Relaxed surfaces of Ba2WO5 (Pnma)

Miller indices refer to the conventional cell with roughly a = 7.4 Å, b = 5.7 Å, c = 11.5 Å. A slab's termination, or an adsorbate's site, needn't be the most stable one. Unless it was free, the lattice is the bulk crystal's, which may come from another functional.

A (001) slab with OH added as an adsorbate (Ba8HO21W4, net moment 1 μB), relaxed in r2SCAN with the first 22 atoms held:
34
Lattice="5.7363 0 0 0 7.4204 0 0 0 26.5109" pbc="T T F"
Ba 1.434 7.053 6.843
O 4.302 7.338 6.924
O 2.952 5.044 7.797
O 5.653 5.044 7.797
O 1.434 1.904 8.057
Ba 4.302 2.5 8.155
W 4.302 6.137 8.376
O 0.014 7.383 9.165
O 2.855 7.383 9.165
W 1.434 1.347 9.869
Ba 1.434 5.03 10.11
O 4.302 5.367 10.172
O 0.048 2.425 10.4
O 2.82 2.425 10.4
O 1.434 0.241 11.384
Ba 4.302 0.159 11.601
Ba 4.302 3.869 12.41
O 1.434 3.951 12.627
O 0.048 6.136 13.611
O 2.82 6.136 13.611
O 4.302 1.657 13.839
Ba 1.434 1.32 13.901
W 1.445 5.033 14.121
O 0.014 3.673 14.827
O 2.812 3.764 14.902
W 4.347 2.4 15.664
O 1.253 5.726 15.954
Ba 4.282 6.196 15.956
O 5.667 1.301 16.221
O 2.94 1.37 16.198
O 4.368 3.594 17.079
Ba 1.483 3.451 17.271
H 1.858 6.767 17.757
O 2.344 5.945 17.907

A (001) slab with OH added as an adsorbate (Ba8HO21W4, net moment 1 μB), relaxed in r2SCAN with the first 22 atoms held:
34
Lattice="5.7363 0 0 0 7.4204 0 0 0 26.5109" pbc="T T F"
Ba 1.434 7.053 6.843
O 4.302 7.338 6.924
O 2.952 5.044 7.797
O 5.653 5.044 7.797
O 1.434 1.904 8.057
Ba 4.302 2.5 8.155
W 4.302 6.137 8.376
O 0.014 7.383 9.165
O 2.855 7.383 9.165
W 1.434 1.347 9.869
Ba 1.434 5.03 10.11
O 4.302 5.367 10.172
O 0.048 2.425 10.4
O 2.82 2.425 10.4
O 1.434 0.241 11.384
Ba 4.302 0.159 11.601
Ba 4.302 3.869 12.41
O 1.434 3.951 12.627
O 0.048 6.136 13.611
O 2.82 6.136 13.611
O 4.302 1.657 13.839
Ba 1.434 1.32 13.901
W 1.439 5.101 14.158
O 0.069 3.616 14.783
O 2.907 3.683 14.894
W 4.319 2.352 15.606
O 1.35 5.601 15.933
O 5.65 1.232 16.121
Ba 4.207 6.193 16.173
O 2.974 1.392 16.335
O 4.689 3.67 16.921
Ba 1.556 3.454 17.377
O 3.018 5.304 18.451
H 3.558 5.247 19.244

A (001) slab with OH added as an adsorbate (Ba8HO21W4, net moment 1 μB), relaxed in r2SCAN with the first 22 atoms held:
34
Lattice="5.7363 0 0 0 7.4204 0 0 0 26.5109" pbc="T T F"
Ba 1.434 7.053 6.843
O 4.302 7.338 6.924
O 2.952 5.044 7.797
O 5.653 5.044 7.797
O 1.434 1.904 8.057
Ba 4.302 2.5 8.155
W 4.302 6.137 8.376
O 0.014 7.383 9.165
O 2.855 7.383 9.165
W 1.434 1.347 9.869
Ba 1.434 5.03 10.11
O 4.302 5.367 10.172
O 0.048 2.425 10.4
O 2.82 2.425 10.4
O 1.434 0.241 11.384
Ba 4.302 0.159 11.601
Ba 4.302 3.869 12.41
O 1.434 3.951 12.627
O 0.048 6.136 13.611
O 2.82 6.136 13.611
O 4.302 1.657 13.839
Ba 1.434 1.32 13.901
W 1.443 5.105 14.161
O 0.064 3.616 14.766
O 2.896 3.683 14.904
W 4.314 2.331 15.617
O 1.316 5.594 15.932
O 5.646 1.209 16.111
Ba 4.216 6.186 16.214
O 2.967 1.382 16.345
O 4.71 3.642 16.904
Ba 1.59 3.499 17.422
O 3.005 5.353 18.457
H 2.967 5.864 19.27

A (001) slab with OH added as an adsorbate (Ba8HO21W4, net moment 1 μB), relaxed in HSE06+D4 with the first 22 atoms held:
34
Lattice="5.7363 0 0 0 7.4204 0 0 0 26.5109" pbc="T T F"
Ba 1.434 7.053 6.843
O 4.302 7.338 6.924
O 2.952 5.044 7.797
O 5.653 5.044 7.797
O 1.434 1.904 8.057
Ba 4.302 2.5 8.155
W 4.302 6.137 8.376
O 0.014 7.383 9.165
O 2.855 7.383 9.165
W 1.434 1.347 9.869
Ba 1.434 5.03 10.11
O 4.302 5.367 10.172
O 0.048 2.425 10.4
O 2.82 2.425 10.4
O 1.434 0.241 11.384
Ba 4.302 0.159 11.601
Ba 4.302 3.869 12.41
O 1.434 3.951 12.627
O 0.048 6.136 13.611
O 2.82 6.136 13.611
O 4.302 1.657 13.839
Ba 1.434 1.32 13.901
W 1.445 5.038 14.103
O 0.008 3.668 14.801
O 2.806 3.765 14.878
W 4.348 2.403 15.641
O 1.254 5.71 15.932
Ba 4.3 6.183 15.907
O 5.663 1.313 16.199
O 2.941 1.386 16.174
O 4.368 3.601 17.041
Ba 1.48 3.451 17.207
H 1.846 6.814 17.644
O 2.309 5.984 17.814
